Relaxed point defects in Hg3TeSe2 (Cc)

Each is one defect in a periodic cell, named by the atoms that it adds and removes. Nearby atoms may have rearranged, and its site needn't be the most stable one. Unless it was free, the lattice is the bulk crystal's, which may come from another functional.

One Hg vacancy (Hg23Se16Te8), relaxed in r2SCAN+rVV10:
47
Lattice="8.9689 -6.6543 7.2265 -15.3491 13.3087 0.023 8.9689 -19.963 7.2265" pbc="T T T"
Se -12.797 9.99 0.857
Hg -1.436 -1.456 3.326
Hg 2.608 -7.622 3.401
Hg -9.153 2.861 3.432
Hg 2.386 -3.417 3.476
Hg -8.931 7.738 3.797
Hg -4.656 1.903 4.353
Te 5.154 -7.963 4.531
Se 1.258 -5.603 4.555
Se -2.656 -3.34 4.627
Te 1.131 -1.189 4.608
Se -6.607 3.424 4.614
Se -2.388 0.921 4.692
Te -6.573 -1.51 5.282
Hg -6.162 -5.277 7.068
Hg 1.546 -5.517 7.172
Se 7.954 -16.16 7.312
Hg 1.468 -9.742 7.27
Hg 5.103 -7.71 7.318
Hg 5.333 -12.106 7.387
Hg 8.812 -9.775 7.406
Hg -2.44 -7.8 7.407
Hg -2.384 -2.919 7.369
Hg 1.506 -1.123 7.441
Hg -2.545 1.004 7.558
Se 7.736 -7.468 8.049
Se 4.057 -14.446 8.059
Te 8.001 -12.318 8.074
Se 0.122 -3.346 8.104
Se -4.065 -1.052 8.054
Te 0.143 -12.1 8.194
Te -3.656 -5.399 8.237
Se 3.954 -9.965 8.269
Se 0.135 -7.653 8.252
Te 4.001 -5.417 8.473
Hg 3.845 -14.615 10.678
Hg 7.675 -12.015 10.802
Hg 3.689 -10.1 10.907
Hg 0.101 -8.012 10.885
Hg 11.553 -18.932 11.027
Se 13.934 -23.396 11.613
Hg 7.919 -16.811 11.627
Se 2.616 -12.412 11.689
Se 10.478 -16.573 11.822
Te 6.466 -14.456 11.783
Se 14.092 -19.09 11.886
Hg 14.265 -23.388 14.231

One Te vacancy (Hg24Se16Te7), relaxed in r2SCAN+rVV10:
47
Lattice="8.9689 -6.6543 7.2265 -15.3491 13.3087 0.023 8.9689 -19.963 7.2265" pbc="T T T"
Se -12.519 10.142 0.872
Te -8.87 7.707 0.951
Hg 2.632 -3.671 3.393
Hg 2.621 -7.734 3.629
Hg -1.288 -1.062 3.635
Hg -8.955 3.211 3.617
Hg -8.745 7.886 3.748
Hg -5.073 1.263 3.792
Te 1.386 -1.272 4.516
Te -6.401 -1.148 4.525
Te 5.229 -7.786 4.613
Se 1.32 -5.612 4.594
Se -2.437 -3.366 4.555
Se -6.402 3.39 4.588
Se -2.544 1.042 4.65
Hg 8.48 -18.868 7.144
Hg -2.212 -2.891 7.136
Hg 5.253 -16.5 7.191
Hg 5.141 -12.149 7.157
Hg -6.003 3.292 7.248
Hg 8.889 -14.563 7.289
Hg 1.313 -9.82 7.307
Hg 1.408 -5.931 7.319
Hg 5.223 -8.008 7.442
Hg 1.361 -1.338 7.352
Hg -2.631 1.125 7.384
Se -0.265 -7.806 7.979
Se 3.92 -14.4 8.163
Te 7.752 -12.158 8.226
Se 7.804 -7.879 8.191
Hg -3.766 -5.545 8.197
Te 3.995 -5.55 8.199
Se 0.105 -3.548 8.164
Se -3.854 -1.147 8.185
Se 3.828 -10.094 8.266
Se 7.702 -16.691 8.37
Hg 0.006 -7.98 10.561
Hg 4.15 -14.607 10.777
Hg 7.706 -12.428 11.023
Hg 3.976 -10.112 11.033
Hg 7.638 -16.643 11.172
Hg 11.595 -18.783 11.4
Se 14.19 -18.99 11.714
Se 14.107 -23.313 11.766
Se 10.285 -16.582 11.787
Se 2.728 -12.324 11.858
Te 6.392 -14.447 12.351

One Se vacancy (Hg24Se15Te8), relaxed in r2SCAN+rVV10:
47
Lattice="8.9689 -6.6543 7.2265 -15.3491 13.3087 0.023 8.9689 -19.963 7.2265" pbc="T T T"
Se -12.9 9.946 0.939
Te -8.958 7.733 1.007
Hg 2.721 -3.535 3.577
Hg -1.202 -1.072 3.645
Hg -5.402 1.023 3.743
Hg -8.88 3.163 3.708
Hg -8.924 7.939 3.874
Hg 2.327 -7.719 4.147
Se -2.67 -3.191 4.417
Te 1.434 -1.097 4.441
Se -2.665 1.07 4.416
Te 5.08 -7.79 4.484
Se 1.125 -5.449 4.531
Se -6.381 3.402 4.549
Te -6.404 -1.178 5.048
Hg -2.264 -3.656 6.937
Hg -2.38 1.576 6.943
Hg 8.676 -18.739 7.159
Hg 1.329 -9.95 7.244
Hg 8.699 -9.97 7.217
Hg 1.278 -5.51 7.207
Hg 1.324 -1.227 7.203
Hg 5.324 -16.452 7.349
Hg 5.296 -12.313 7.307
Hg 5.129 -7.862 7.316
Hg -2.539 -7.837 7.525
Se 7.862 -16.407 8.034
Te 7.967 -12.496 8.035
Se 3.884 -10.092 8.102
Se 7.673 -7.715 8.145
Hg -3.954 -1.102 8.13
Se 3.828 -14.394 8.186
Se 0.065 -7.747 8.189
Te -3.917 -5.479 8.197
Te 3.894 -5.481 8.187
Se 0.017 -3.346 8.197
Hg 7.442 -16.748 10.569
Hg 7.469 -12.007 10.694
Hg 3.575 -9.832 10.698
Hg 0.174 -7.767 10.84
Hg 3.893 -14.375 10.865
Hg 11.672 -18.542 10.99
Se 2.602 -12.185 11.75
Se 14.098 -23.182 11.838
Se 14.136 -18.911 11.809
Se 10.056 -16.622 11.784
Te 6.489 -14.417 11.875
